Relaxed structures: Cc Cu2SiSe3(010) on P4/nmm BiOI(001)

3 cells of Cu2SiSe3(010) on 8 of BiOI(001), with [101] along [100]; the film is strained by +2.7% and −1.4% in the plane and +0.0% along its normal. The learned potential PET-MAD placed the film on the substrate, for up to three pairs of terminations. DFT then relaxed up to 6 Å on each side of the interface, with the rest of the substrate held and the rest of the film rigid, and the same atoms of each slab alone.

The interface (32 Bi, 48 Cu, 32 I, 32 O, 72 Se and 24 Si atoms), relaxed in r2SCAN+rVV10:
240
Lattice="-7.9895 0 0 -3.9947 -15.979 0 0 0 53.76" pbc="T T F"
I -9.988 -15.976 6.727
I -5.993 -15.976 6.727
I -9.988 -11.981 6.727
I -5.993 -11.981 6.727
I -5.993 -7.986 6.727
I -1.998 -7.986 6.727
I -5.993 -3.991 6.727
I -1.998 -3.991 6.727
Bi -7.993 -13.984 8.585
Bi -3.998 -13.984 8.585
Bi -7.993 -9.99 8.585
Bi -3.998 -9.99 8.585
Bi -7.993 -5.995 8.585
Bi -3.998 -5.995 8.585
Bi -7.993 -2 8.585
Bi -3.998 -2 8.585
O -9.987 -13.983 9.802
O -5.992 -13.983 9.802
O -7.99 -11.985 9.803
O -3.995 -11.985 9.803
O -9.987 -9.989 9.802
O -5.992 -9.989 9.802
O -7.99 -7.99 9.803
O -3.995 -7.99 9.803
O -5.992 -5.994 9.802
O -1.998 -5.994 9.802
O -7.99 -3.995 9.803
O -3.995 -3.995 9.803
O -5.992 -1.999 9.802
O -1.998 -1.999 9.802
O -3.995 0 9.803
O 0 0 9.803
Bi -9.987 -11.984 11.022
Bi -5.992 -11.984 11.022
Bi -5.992 -7.989 11.022
Bi -1.997 -7.989 11.022
Bi -5.992 -3.995 11.022
Bi -1.997 -3.995 11.022
Bi -5.992 0 11.022
Bi -1.997 0 11.022
I -7.989 -13.982 12.865
I -3.995 -13.982 12.865
I -7.989 -9.987 12.865
I -3.995 -9.987 12.865
I -7.989 -5.992 12.865
I -3.995 -5.992 12.865
I -7.989 -1.997 12.865
I -3.995 -1.997 12.865
I -9.987 -11.984 15.967
I -5.992 -11.984 15.967
I -5.992 -7.989 15.967
I -1.997 -7.989 15.967
I -5.992 -3.995 15.967
I -1.997 -3.995 15.967
I -5.992 0 15.967
I -1.997 0 15.967
Bi -7.989 -13.982 17.81
Bi -3.995 -13.982 17.81
Bi -7.989 -9.987 17.81
Bi -3.995 -9.987 17.81
Bi -7.989 -5.992 17.81
Bi -3.995 -5.992 17.81
Bi -7.989 -1.997 17.81
Bi -3.995 -1.997 17.81
O -11.98 -15.968 19.036
O -7.987 -15.971 19.041
O -9.987 -13.979 19.036
O -5.992 -13.98 19.034
O -7.99 -11.992 19.047
O -3.995 -11.989 19.05
O -9.991 -10.003 19.027
O -5.992 -10.001 19.028
O -7.993 -7.997 19.021
O -3.999 -8.006 19.02
O -5.999 -5.998 19.011
O -1.996 -5.999 19.011
O -7.988 -3.995 19.012
O -3.995 -3.987 19.011
O -5.987 -1.988 19.02
O -1.997 -1.987 19.018
Bi -9.988 -15.972 20.244
Bi -5.99 -15.971 20.241
Bi -9.985 -7.998 20.234
Bi -5.99 -7.997 20.233
Bi -5.993 -3.994 20.224
Bi -1.998 -3.995 20.223
Bi -9.988 -11.986 20.252
Bi -5.991 -11.985 20.252
I -4.005 -5.987 21.988
I -7.969 -2.041 22.035
I -7.985 -14.004 22.144
I -3.994 -13.998 22.147
I -4.014 -9.964 22.136
I -7.998 -9.947 22.081
I -8.018 -5.982 22.061
I -3.971 -2.032 22.089
Se -10.041 -11.623 25.017
Se -6.071 -6.369 25.101
Se -5.84 -0.935 25.122
Se -6.249 -11.585 25.211
Se -1.644 -0.864 25.183
Se -2.282 -6.158 25.281
Cu -4.109 -12.445 25.887
Si -8.182 -12.456 25.955
Cu -8.202 -7.053 25.979
Cu -3.723 -1.706 25.968
Si -4.184 -7.047 26.127
Si -7.731 -1.679 26.081
Cu -10.3 -15.743 27.125
Cu -9.938 -10.461 27.087
Cu -5.66 -5.177 27.104
Cu -6.239 -15.647 27.16
Se -8.218 -14.327 27.204
Cu -6.043 -10.296 27.233
Se -3.996 -9.043 27.165
Se -7.705 -3.664 27.166
Cu -1.758 -4.904 27.269
Se -4.192 -14.275 27.401
Se -8.049 -8.959 27.389
Se -3.841 -3.621 27.391
Cu -4.086 -7.68 29.121
Cu -8.126 -2.377 29.126
Cu -8.115 -12.987 29.183
Si -3.917 -12.972 29.227
Se -10.104 -11.6 29.221
Si -7.89 -7.66 29.222
Se -6.073 -6.298 29.248
Si -3.866 -2.317 29.235
Se -2.068 -0.946 29.221
Se -5.976 -11.701 29.281
Se -1.934 -6.361 29.275
Se -5.932 -1.06 29.301
Se -3.96 -14.361 31.135
Se -7.955 -9.035 31.135
Se -3.96 -3.708 31.135
Cu -6.095 -15.651 31.225
Si -9.893 -15.627 31.201
Se -8.074 -14.276 31.208
Cu -10.09 -10.324 31.225
Si -5.898 -10.3 31.201
Se -4.079 -8.95 31.208
Cu -6.095 -4.998 31.225
Si -1.903 -4.974 31.201
Se -8.074 -3.623 31.208
Se -6.042 -11.608 33.04
Se -2.047 -6.282 33.04
Se -6.042 -0.955 33.04
Cu -4.054 -12.922 33.08
Cu -8.049 -7.596 33.08
Cu -4.054 -2.269 33.08
Cu -8.048 -12.925 33.189
Se -10.034 -11.609 33.228
Cu -4.053 -7.599 33.189
Se -6.04 -6.282 33.228
Cu -8.048 -2.273 33.189
Se -2.045 -0.956 33.228
Cu -10.094 -15.652 35.044
Cu -6.099 -10.325 35.044
Cu -2.104 -4.999 35.044
Si -5.896 -15.626 35.066
Se -7.956 -14.364 35.133
Se -4.079 -14.273 35.059
Si -9.891 -10.3 35.066
Se -3.962 -9.038 35.133
Se -8.073 -8.947 35.059
Si -5.896 -4.973 35.066
Se -7.956 -3.711 35.133
Se -4.079 -3.62 35.059
Si -7.895 -12.963 37.041
Se -9.952 -11.698 36.976
Se -6.077 -11.613 37.049
Si -3.9 -7.637 37.041
Se -5.957 -6.372 36.976
Se -2.082 -6.287 37.049
Si -7.895 -2.311 37.041
Se -6.077 -0.96 37.049
Se -1.963 -1.045 36.976
Cu -4.098 -12.987 37.065
Cu -8.092 -7.661 37.065
Cu -4.098 -2.335 37.065
Cu -6.052 -15.585 38.92
Se -8.039 -14.271 38.88
Cu -10.047 -10.259 38.92
Se -4.044 -8.945 38.88
Cu -6.052 -4.933 38.92
Se -8.039 -3.619 38.88
Cu -10.045 -15.589 39.029
Cu -6.05 -10.262 39.029
Cu -2.056 -4.936 39.029
Se -4.042 -14.272 39.068
Se -8.037 -8.946 39.068
Se -4.042 -3.619 39.068
Cu -8.096 -12.988 40.885
Si -3.899 -12.963 40.907
Se -10.071 -11.61 40.899
Cu -4.102 -7.662 40.885
Si -7.894 -7.636 40.907
Se -6.076 -6.284 40.899
Cu -8.096 -2.336 40.885
Si -3.899 -2.31 40.907
Se -2.081 -0.957 40.899
Se -5.959 -11.701 40.973
Se -1.964 -6.374 40.973
Se -5.959 -1.048 40.973
Se -3.954 -14.364 42.816
Se -7.949 -9.037 42.816
Se -3.954 -3.711 42.816
Cu -6.125 -15.661 42.919
Si -9.896 -15.648 42.894
Se -8.094 -14.274 42.877
Cu -10.12 -10.334 42.919
Si -5.902 -10.322 42.894
Se -4.099 -8.947 42.877
Cu -6.125 -5.008 42.919
Si -1.907 -4.995 42.894
Se -8.094 -3.621 42.877
Se -6.035 -11.616 44.72
Se -2.04 -6.29 44.72
Se -6.035 -0.964 44.72
Cu -4.009 -12.967 44.837
Cu -8.004 -7.641 44.837
Cu -4.009 -2.315 44.837
Se -9.97 -11.628 44.923
Se -5.975 -6.301 44.923
Se -1.98 -0.975 44.923
Cu -7.998 -13.098 44.977
Cu -4.003 -7.772 44.977
Cu -7.998 -2.446 44.977
Cu -9.961 -15.003 46.091
Cu -5.967 -9.676 46.091
Cu -1.972 -4.35 46.091
Si -6.012 -15.141 46.228
Si -10.007 -9.815 46.228
Si -6.012 -4.488 46.228
Se -4.115 -14.203 46.916
Se -8.11 -8.877 46.916
Se -4.115 -3.55 46.916
Se -7.883 -14.274 47.066
Se -3.889 -8.948 47.066
Se -7.883 -3.621 47.066

The strained slab of Cc Cu2SiSe3(010) alone (48 Cu, 72 Se and 24 Si atoms), relaxed in r2SCAN+rVV10:
144
Lattice="-7.9895 0 0 -3.9947 -15.979 0 0 0 35.84" pbc="T T F"
Se -6.145 -6.332 6.901
Se -9.899 -11.563 6.971
Se -1.695 -0.942 7.018
Se -6.116 -11.571 7.088
Se -2.338 -6.149 7.085
Se -5.9 -0.949 7.057
Si -8.03 -12.463 7.821
Cu -3.967 -12.364 7.879
Cu -8.254 -7.019 7.869
Si -4.256 -7.012 7.917
Si -7.797 -1.812 7.868
Cu -3.772 -1.73 7.892
Cu -5.721 -5.203 8.947
Cu -6.111 -15.697 9.043
Cu -10.111 -10.359 9.032
Cu -10.143 -15.684 9.09
Se -8.076 -14.315 9.089
Cu -6.134 -10.291 9.127
Se -4.108 -8.956 9.062
Cu -1.809 -4.975 9.126
Se -7.765 -3.699 9.092
Se -4.103 -14.279 9.284
Se -8.126 -8.933 9.28
Se -3.877 -3.654 9.292
Cu -8.106 -2.367 11.047
Cu -8.123 -12.979 11.079
Si -3.91 -12.98 11.116
Se -10.105 -11.596 11.109
Si -7.9 -7.656 11.117
Cu -4.091 -7.662 11.069
Se -6.089 -6.288 11.128
Si -3.877 -2.332 11.124
Se -2.072 -0.963 11.117
Se -5.97 -11.698 11.176
Se -1.951 -6.368 11.171
Se -5.936 -1.056 11.182
Se -3.963 -14.363 13.03
Se -7.958 -9.037 13.03
Se -3.963 -3.711 13.03
Cu -6.098 -15.653 13.119
Si -9.896 -15.629 13.096
Se -8.077 -14.279 13.103
Cu -10.093 -10.327 13.119
Si -5.901 -10.303 13.096
Se -4.082 -8.952 13.103
Cu -6.098 -5 13.119
Si -1.906 -4.976 13.096
Se -8.077 -3.626 13.103
Se -6.045 -11.61 14.934
Se -2.05 -6.284 14.934
Se -6.044 -0.958 14.934
Cu -4.057 -12.924 14.974
Cu -8.052 -7.598 14.974
Cu -4.057 -2.272 14.974
Cu -8.051 -12.928 15.083
Se -10.037 -11.611 15.122
Cu -4.056 -7.601 15.083
Se -6.043 -6.285 15.122
Cu -8.051 -2.275 15.083
Se -2.048 -0.959 15.122
Cu -10.097 -15.654 16.939
Cu -6.102 -10.328 16.939
Cu -2.107 -5.001 16.939
Si -5.899 -15.628 16.961
Se -7.959 -14.366 17.027
Se -4.082 -14.276 16.953
Si -9.894 -10.302 16.961
Se -3.965 -9.04 17.027
Se -8.076 -8.949 16.953
Si -5.899 -4.976 16.961
Se -7.959 -3.714 17.027
Se -4.082 -3.623 16.953
Si -7.898 -12.966 18.936
Se -9.955 -11.7 18.87
Se -6.079 -11.615 18.943
Si -3.903 -7.639 18.936
Se -5.96 -6.374 18.87
Se -2.085 -6.289 18.943
Si -7.898 -2.313 18.936
Se -6.08 -0.963 18.943
Se -1.966 -1.048 18.87
Cu -4.101 -12.99 18.96
Cu -8.095 -7.663 18.96
Cu -4.101 -2.337 18.96
Cu -6.055 -15.588 20.815
Se -8.042 -14.274 20.775
Cu -10.05 -10.261 20.815
Se -4.047 -8.947 20.775
Cu -6.055 -4.935 20.815
Se -8.042 -3.621 20.775
Cu -10.048 -15.591 20.924
Cu -6.053 -10.265 20.924
Cu -2.059 -4.938 20.924
Se -4.045 -14.274 20.963
Se -8.04 -8.948 20.963
Se -4.045 -3.622 20.963
Cu -8.099 -12.991 22.779
Si -3.902 -12.965 22.801
Se -10.074 -11.612 22.794
Cu -4.105 -7.665 22.779
Si -7.897 -7.639 22.801
Se -6.079 -6.286 22.794
Cu -8.099 -2.338 22.779
Si -3.902 -2.312 22.801
Se -2.084 -0.96 22.794
Se -5.962 -11.703 22.868
Se -1.967 -6.377 22.868
Se -5.962 -1.05 22.868
Se -3.957 -14.366 24.71
Se -7.952 -9.04 24.71
Se -3.957 -3.713 24.71
Si -9.899 -15.65 24.789
Cu -6.128 -15.663 24.814
Se -8.097 -14.276 24.771
Cu -10.123 -10.337 24.814
Si -5.905 -10.324 24.789
Se -4.102 -8.95 24.771
Cu -6.128 -5.01 24.814
Si -1.91 -4.998 24.789
Se -8.097 -3.623 24.771
Se -6.038 -11.618 26.614
Se -2.043 -6.292 26.614
Se -6.038 -0.966 26.614
Cu -4.012 -12.97 26.731
Cu -8.007 -7.643 26.731
Cu -4.012 -2.317 26.731
Se -9.973 -11.63 26.818
Se -5.978 -6.304 26.818
Se -1.983 -0.977 26.818
Cu -8.001 -13.101 26.872
Cu -4.006 -7.774 26.872
Cu -8.001 -2.448 26.872
Cu -9.964 -15.005 27.986
Cu -5.97 -9.679 27.986
Cu -1.975 -4.352 27.986
Si -6.015 -15.143 28.123
Si -10.01 -9.817 28.123
Si -6.015 -4.49 28.123
Se -4.118 -14.206 28.811
Se -8.113 -8.879 28.811
Se -4.118 -3.553 28.811
Se -7.886 -14.276 28.96
Se -3.892 -8.95 28.96
Se -7.886 -3.624 28.96
